Relaxed surfaces of Cs2RbScF6 (Fm-3m)

Miller indices refer to the conventional cell with roughly a = 9.5 Å. A slab's termination, or an adsorbate's site, needn't be the most stable one. Unless it was free, the lattice is the bulk crystal's, which may come from another functional.

A (111) slab (12 Cs, 36 F, 6 Rb and 6 Sc atoms), relaxed in r2SCAN with the first 22 atoms held:
60
Lattice="6.6266 0 0 0 11.4777 0 0 0 32.6119" pbc="T T F"
Rb 0 3.826 13.601
Rb 3.313 9.565 13.601
Cs 3.313 1.913 14.953
Cs 0 7.652 14.953
F 0 1.648 15.141
F 1.886 4.915 15.141
F 4.74 4.915 15.141
F 3.313 7.386 15.141
F 1.427 10.654 15.141
F 5.2 10.654 15.141
Sc 0 0 16.306
Sc 3.313 5.739 16.306
F 1.427 0.824 17.471
F 5.2 0.824 17.471
F 3.313 4.091 17.471
F 1.886 6.563 17.471
F 4.74 6.563 17.471
F 0 9.83 17.471
Cs 0 3.826 17.659
Cs 3.313 9.565 17.659
Rb 3.313 1.913 19.011
Rb 0 7.652 19.011
Rb 0 11.475 8.193
F 1.855 1.031 9.629
F 4.772 1.031 9.629
F 0 9.374 9.7
F 3.313 3.578 9.761
Cs 0 4.059 9.785
F 1.469 6.844 9.815
F 5.157 6.844 9.815
Cs 3.313 9.312 9.853
Sc 3.313 1.88 10.778
Sc 0 7.685 10.861
F 3.313 0.194 11.926
F 1.869 2.649 11.993
F 4.758 2.649 11.993
Cs 3.313 5.683 12.038
F 1.408 8.558 12.042
F 5.219 8.558 12.042
F 0 6.058 12.084
Cs 0 0.017 12.275
Cs 0 11.461 20.337
F 0 5.42 20.527
F 1.408 2.92 20.57
F 5.219 2.92 20.57
Cs 3.313 5.794 20.574
F 1.869 8.828 20.619
F 4.758 8.828 20.619
F 3.313 11.283 20.686
Sc 0 3.793 21.751
Sc 3.313 9.598 21.834
Cs 3.313 2.165 22.759
F 1.469 4.634 22.797
F 5.157 4.634 22.797
Cs 0 7.419 22.827
F 0 2.104 22.912
F 3.313 7.899 22.851
F 1.855 10.446 22.983
F 4.772 10.446 22.983
Rb 0 0.003 24.419

A (111) slab (6 Cs, 18 F, 3 Rb and 3 Sc atoms), relaxed in r2SCAN with the first 10 atoms held:
30
Lattice="6.6266 0 0 -3.3133 5.7388 0 0 0 31.2592" pbc="T T F"
Rb 0 3.826 13.601
Cs 3.313 1.913 14.953
F 0 1.648 15.141
F -1.886 4.915 15.141
F 1.886 4.915 15.141
Sc 0 0 16.306
F 1.427 0.824 17.471
F 5.2 0.824 17.471
F 3.313 4.091 17.471
Cs 0 3.826 17.659
Rb 0 0 8.112
F 1.873 1.081 9.5
F 4.754 1.081 9.5
F 3.313 3.576 9.5
Cs 0 3.826 9.849
Sc 3.313 1.913 10.686
F 3.313 0.246 11.815
F 1.869 2.747 11.815
F 4.757 2.747 11.815
Cs 0 0 12.589
Rb 3.313 1.913 19.115
F -1.384 3.027 20.399
F 1.384 3.027 20.399
F 0 5.423 20.399
Cs 0 0 20.731
Sc 0 3.826 21.691
F 0 2.129 22.722
F -1.469 4.674 22.722
F 1.469 4.674 22.722
Cs 3.313 1.913 23.043

A (110) slab (8 Cs, 24 F, 4 Rb and 4 Sc atoms), relaxed in r2SCAN with the first 16 atoms held:
40
Lattice="6.6266 0 0 0 9.3715 0 0 0 29.1737" pbc="T T F"
Rb 0 0 12.93
Cs 3.313 2.343 12.93
F 0 2.668 12.93
Sc 0 4.686 12.93
F 0 6.704 12.93
Cs 3.313 7.029 12.93
F 1.427 4.686 14.357
F 5.2 4.686 14.357
F 1.886 0 14.817
F 4.74 0 14.817
Sc 3.313 0 16.244
F 3.313 2.018 16.244
Cs 0 2.343 16.244
Rb 3.313 4.686 16.244
Cs 0 7.029 16.244
F 3.313 7.354 16.244
F 1.74 0 8.454
F 4.886 0 8.454
Sc 3.313 0 9.644
Rb 3.313 4.686 9.579
Cs 0 2.015 9.767
F 3.313 2.042 9.787
F 3.313 7.329 9.787
Cs 0 7.357 9.767
F 1.929 0 11.173
F 4.697 0 11.173
F 1.421 4.686 11.457
F 5.206 4.686 11.457
F 1.892 0 17.717
F 4.734 0 17.717
F 1.384 4.686 18.001
F 5.243 4.686 18.001
F 0 2.643 19.387
Cs 3.313 2.671 19.407
F 0 6.728 19.387
Cs 3.313 6.7 19.407
Sc 0 4.686 19.53
Rb 0 0 19.595
F 1.573 4.686 20.72
F 5.054 4.686 20.72

A (100) slab (12 Cs, 36 F, 6 Rb and 6 Sc atoms), relaxed in r2SCAN with the first 28 atoms held:
60
Lattice="9.3715 0 0 0 9.3715 0 0 0 30.4372" pbc="T T F"
F 4.686 0 12.551
F 0 4.686 12.551
Cs 2.343 2.343 12.876
Cs 7.029 2.343 12.876
Cs 2.343 7.029 12.876
Cs 7.029 7.029 12.876
F 0 0 13.201
F 4.686 4.686 13.201
Sc 0 0 15.219
F 2.018 0 15.219
Rb 4.686 0 15.219
F 7.354 0 15.219
F 0 2.018 15.219
F 4.686 2.668 15.219
Rb 0 4.686 15.219
F 2.668 4.686 15.219
Sc 4.686 4.686 15.219
F 6.704 4.686 15.219
F 4.686 6.704 15.219
F 0 7.354 15.219
F 0 0 17.237
F 4.686 4.686 17.237
Cs 2.343 2.343 17.561
Cs 7.029 2.343 17.561
Cs 2.343 7.029 17.561
Cs 7.029 7.029 17.561
F 4.686 0 17.886
F 0 4.686 17.886
F 5.182 0 8.554
Cs 7.029 2.343 8.63
F 8.875 4.686 8.554
Cs 7.029 7.029 8.63
Rb 0.223 0 10.528
Sc 4.798 0 10.531
Rb 4.463 4.686 10.528
Sc 9.259 4.686 10.531
F 2.818 0 10.556
F 4.908 2.031 10.586
F 9.149 2.654 10.586
F 1.868 4.686 10.556
F 9.149 6.717 10.586
F 4.908 7.34 10.586
F 6.875 0 10.664
F 7.182 4.686 10.664
F 6.875 0 19.774
F 7.182 4.686 19.774
Rb 0.223 0 19.909
F 2.818 0 19.881
Sc 4.798 0 19.906
F 4.908 2.031 19.851
F 9.149 2.654 19.851
F 1.868 4.686 19.881
Rb 4.463 4.686 19.909
Sc 9.259 4.686 19.906
F 9.149 6.717 19.851
F 4.908 7.34 19.851
Cs 7.029 2.343 21.807
Cs 7.029 7.029 21.807
F 5.182 0 21.883
F 8.875 4.686 21.883

A (210) slab (10 Cs, 30 F, 5 Rb and 5 Sc atoms), relaxed in r2SCAN with the first 20 atoms held:
50
Lattice="9.3715 0 0 -4.6857 10.4776 0 0 0 27.4694" pbc="T T F"
F 0 1.193 11.8
F -2.668 6.287 12.09
Rb 0 6.287 12.09
F 2.668 6.287 12.09
Sc 4.686 6.287 12.09
F 4.686 0.902 12.381
F 4.686 8.091 12.993
Cs 2.343 3.143 13.138
Cs 7.029 3.143 13.138
F 0 8.673 13.283
F 4.686 5.384 13.895
Rb 0 0 14.186
F 2.668 0 14.186
Sc 4.686 0 14.186
F 6.704 0 14.186
F 0 5.093 14.477
F 4.686 1.805 15.088
Cs -2.343 7.334 15.234
Cs 2.343 7.334 15.234
F 0 2.386 15.379
F 0 3.33 8.394
Cs -2.087 5.291 9.239
Cs 2.087 5.291 9.239
F 0 0.262 9.257
F 0 7.224 9.603
Rb 4.686 2.043 9.965
Sc 0 2.105 9.972
F 2.045 2.175 10.085
F 7.327 2.175 10.085
F 4.686 7.195 10.298
Cs -2.558 9.403 11.012
Cs 2.558 9.403 11.012
F 0 3.853 11.075
F 4.686 4.475 11.13
F 0 9.591 16.047
F 2.03 4.13 16.167
F 7.341 4.13 16.167
Sc 0 4.232 16.303
Rb 4.686 4.288 16.398
F 4.686 9.285 16.445
F 0 6.11 17.007
Cs 2.092 1.188 17.204
Cs 7.28 1.188 17.204
F 4.686 6.729 17.49
F 0 3.179 17.98
Sc 4.686 8.57 18.243
Rb 0 8.198 18.524
F -2.726 8.481 18.533
F 2.726 8.481 18.533
F 4.686 10.395 18.963
